Relaxed structures: R-3m Bi2Se3(0001) on Fm-3m PbSe(100)

6 cells of Bi2Se3(0001) on 5 of PbSe(100), with [1-210] along [011]; the film is strained by +4.8% and +0.8% in the plane and −2.8% along its normal. The learned potential PET-MAD placed the film on the substrate, for up to three pairs of terminations. DFT then relaxed up to 6 Å on each side of the interface, with the rest of the substrate held and the rest of the film rigid, and the same atoms of each slab alone.

The interface (36 Bi, 40 Pb and 94 Se atoms), relaxed in r2SCAN+rVV10:
170
Lattice="4.3452 0 0 0 21.726 0 0 0 64" pbc="T T F"
Pb 2.167 2.171 6.901
Se 4.343 4.338 6.88
Pb 2.167 6.516 6.901
Se 4.343 8.683 6.88
Pb 2.167 10.861 6.901
Se 4.343 13.028 6.88
Pb 2.167 15.206 6.901
Se 4.343 17.373 6.88
Pb 2.167 19.552 6.901
Se 4.343 21.718 6.88
Pb 4.342 0 9.778
Se 2.168 2.169 9.786
Pb 4.342 4.345 9.778
Se 2.168 6.514 9.786
Pb 4.342 8.69 9.778
Se 2.168 10.859 9.786
Pb 4.342 13.035 9.778
Se 2.168 15.204 9.786
Pb 4.342 17.381 9.778
Se 2.168 19.55 9.786
Se 0 0 12.987
Pb 2.173 2.173 12.987
Se 0 4.345 12.987
Pb 2.173 6.518 12.987
Se 0 8.69 12.987
Pb 2.173 10.863 12.987
Se 0 13.036 12.987
Pb 2.173 15.208 12.987
Se 0 17.381 12.987
Pb 2.173 19.553 12.987
Pb 0 0 16.06
Se 2.173 2.173 16.06
Pb 0 4.345 16.06
Se 2.173 6.518 16.06
Pb 0 8.69 16.06
Se 2.173 10.863 16.06
Pb 0 13.036 16.06
Se 2.173 15.208 16.06
Pb 0 17.381 16.06
Se 2.173 19.553 16.06
Se 0 0 19.132
Pb 2.173 2.173 19.132
Se 0 4.345 19.132
Pb 2.173 6.518 19.132
Se 0 8.69 19.132
Pb 2.173 10.863 19.132
Se 0 13.036 19.132
Pb 2.173 15.208 19.132
Se 0 17.381 19.132
Pb 2.173 19.553 19.132
Pb 0 0 22.205
Se 2.173 2.173 22.205
Pb 0 4.345 22.205
Se 2.173 6.518 22.205
Pb 0 8.69 22.205
Se 2.173 10.863 22.205
Pb 0 13.036 22.205
Se 2.173 15.208 22.205
Pb 0 17.381 22.205
Se 2.173 19.553 22.205
Se 4.343 8.685 25.334
Se 0 0.002 25.382
Pb 2.168 2.174 25.369
Se 0.001 4.348 25.356
Pb 2.173 6.515 25.369
Pb 2.174 10.852 25.369
Se 0.001 13.024 25.358
Pb 2.168 15.197 25.37
Se 4.344 17.373 25.386
Pb 2.178 19.549 25.365
Se 2.2 19.555 28.245
Se 2.15 2.186 28.264
Pb 0 4.343 28.282
Se 2.181 6.523 28.282
Pb 4.342 8.674 28.266
Se 2.18 10.848 28.282
Pb 0.005 13.004 28.281
Se 2.151 15.192 28.264
Pb 4.339 17.355 28.298
Pb 0.001 21.719 28.297
Se 3.336 1.362 31.497
Se 1.109 4.983 31.479
Se 3.311 8.654 31.482
Se 1.099 12.322 31.493
Se 3.345 15.943 31.508
Se 1.075 19.517 31.52
Bi 1.112 2.555 32.992
Bi 3.324 6.192 32.973
Bi 1.095 9.853 32.977
Bi 3.335 13.493 33.004
Bi 1.098 17.095 33.028
Bi 3.318 20.681 33.031
Se 1.108 7.388 34.837
Se 1.09 0.143 34.902
Se 3.325 3.767 34.86
Se 3.319 11.009 34.852
Se 1.097 14.623 34.89
Se 3.334 18.242 34.914
Bi 3.3 1.308 36.772
Bi 1.128 4.929 36.772
Bi 3.3 8.55 36.772
Bi 1.128 12.171 36.772
Bi 3.3 15.792 36.772
Bi 1.128 19.413 36.772
Se 1.126 2.493 38.272
Se 3.299 6.114 38.272
Se 1.126 9.735 38.272
Se 3.299 13.355 38.272
Se 1.126 16.977 38.272
Se 3.299 20.598 38.272
Se 1.131 0.145 40.965
Se 3.304 3.766 40.965
Se 1.131 7.387 40.965
Se 3.304 11.008 40.965
Se 1.131 14.629 40.965
Se 3.304 18.25 40.965
Bi 3.306 1.33 42.463
Bi 1.133 4.951 42.463
Bi 3.306 8.572 42.463
Bi 1.133 12.193 42.463
Bi 3.306 15.814 42.463
Bi 1.133 19.435 42.463
Se 1.129 2.525 44.346
Se 3.302 6.146 44.346
Se 1.129 9.767 44.346
Se 3.302 13.388 44.346
Se 1.129 17.009 44.346
Se 3.302 20.63 44.346
Bi 1.128 0.101 46.235
Bi 3.3 3.722 46.235
Bi 1.128 7.343 46.235
Bi 3.3 10.964 46.235
Bi 1.128 14.585 46.235
Bi 3.3 18.206 46.235
Se 3.299 1.286 47.735
Se 1.126 4.907 47.735
Se 3.299 8.528 47.735
Se 1.126 12.148 47.735
Se 3.299 15.77 47.735
Se 1.126 19.39 47.735
Se 1.131 2.559 50.428
Se 3.304 6.18 50.428
Se 1.131 9.801 50.428
Se 3.304 13.422 50.428
Se 1.131 17.043 50.428
Se 3.304 20.664 50.428
Bi 1.133 0.123 51.926
Bi 3.306 3.744 51.926
Bi 1.133 7.365 51.926
Bi 3.306 10.986 51.926
Bi 1.133 14.607 51.926
Bi 3.306 18.228 51.926
Se 3.306 1.29 53.791
Se 1.133 4.911 53.791
Se 3.306 8.532 53.791
Se 1.133 12.152 53.791
Se 3.306 15.774 53.791
Se 1.133 19.395 53.791
Bi 1.13 2.462 55.691
Bi 3.303 6.083 55.691
Bi 1.13 9.704 55.691
Bi 3.303 13.325 55.691
Bi 1.13 16.946 55.691
Bi 3.303 20.567 55.691
Se 1.131 0.023 57.165
Se 3.304 3.644 57.165
Se 1.131 7.265 57.165
Se 3.304 10.886 57.165
Se 1.131 14.507 57.165
Se 3.304 18.128 57.165

The strained slab of R-3m Bi2Se3(0001) alone (36 Bi and 54 Se atoms), relaxed in r2SCAN+rVV10:
90
Lattice="4.3452 0 0 0 21.726 0 0 0 40.32" pbc="T T F"
Se 3.297 1.404 7.318
Se 1.125 5.025 7.318
Se 3.297 8.646 7.318
Se 1.125 12.267 7.318
Se 3.297 15.888 7.318
Se 1.125 19.509 7.318
Bi 1.125 2.587 8.806
Bi 3.298 6.207 8.806
Bi 1.125 9.829 8.806
Bi 3.298 13.45 8.806
Bi 1.125 17.07 8.806
Bi 3.298 20.692 8.806
Se 1.124 0.135 10.694
Se 3.296 3.756 10.694
Se 1.124 7.377 10.694
Se 3.296 10.998 10.694
Se 1.124 14.619 10.694
Se 3.296 18.24 10.694
Bi 3.297 1.3 12.58
Bi 1.124 4.921 12.58
Bi 3.297 8.542 12.58
Bi 1.124 12.163 12.58
Bi 3.297 15.784 12.58
Bi 1.124 19.405 12.58
Se 1.122 2.485 14.081
Se 3.295 6.106 14.081
Se 1.122 9.727 14.081
Se 3.295 13.348 14.081
Se 1.122 16.968 14.081
Se 3.295 20.59 14.081
Se 1.127 0.137 16.773
Se 3.3 3.758 16.773
Se 1.127 7.379 16.773
Se 3.3 11 16.773
Se 1.127 14.621 16.773
Se 3.3 18.242 16.773
Bi 3.302 1.322 18.271
Bi 1.13 4.943 18.271
Bi 3.302 8.564 18.271
Bi 1.13 12.185 18.271
Bi 3.302 15.806 18.271
Bi 1.13 19.427 18.271
Se 1.125 2.517 20.155
Se 3.298 6.138 20.155
Se 1.125 9.759 20.155
Se 3.298 13.38 20.155
Se 1.125 17.001 20.155
Se 3.298 20.622 20.155
Bi 1.124 0.093 22.044
Bi 3.297 3.714 22.044
Bi 1.124 7.335 22.044
Bi 3.297 10.956 22.044
Bi 1.124 14.577 22.044
Bi 3.297 18.198 22.044
Se 3.295 1.278 23.544
Se 1.122 4.899 23.544
Se 3.295 8.52 23.544
Se 1.122 12.141 23.544
Se 3.295 15.761 23.544
Se 1.122 19.383 23.544
Se 1.127 2.551 26.237
Se 3.3 6.172 26.237
Se 1.127 9.793 26.237
Se 3.3 13.414 26.237
Se 1.127 17.035 26.237
Se 3.3 20.656 26.237
Bi 1.13 0.115 27.735
Bi 3.302 3.736 27.735
Bi 1.13 7.357 27.735
Bi 3.302 10.978 27.735
Bi 1.13 14.599 27.735
Bi 3.302 18.22 27.735
Se 3.302 1.282 29.6
Se 1.13 4.903 29.6
Se 3.302 8.524 29.6
Se 1.13 12.145 29.6
Se 3.302 15.765 29.6
Se 1.13 19.387 29.6
Bi 1.127 2.454 31.5
Bi 3.299 6.075 31.5
Bi 1.127 9.696 31.5
Bi 3.299 13.317 31.5
Bi 1.127 16.938 31.5
Bi 3.299 20.559 31.5
Se 1.127 0.015 32.974
Se 3.3 3.636 32.974
Se 1.127 7.257 32.974
Se 3.3 10.878 32.974
Se 1.127 14.499 32.974
Se 3.3 18.12 32.974
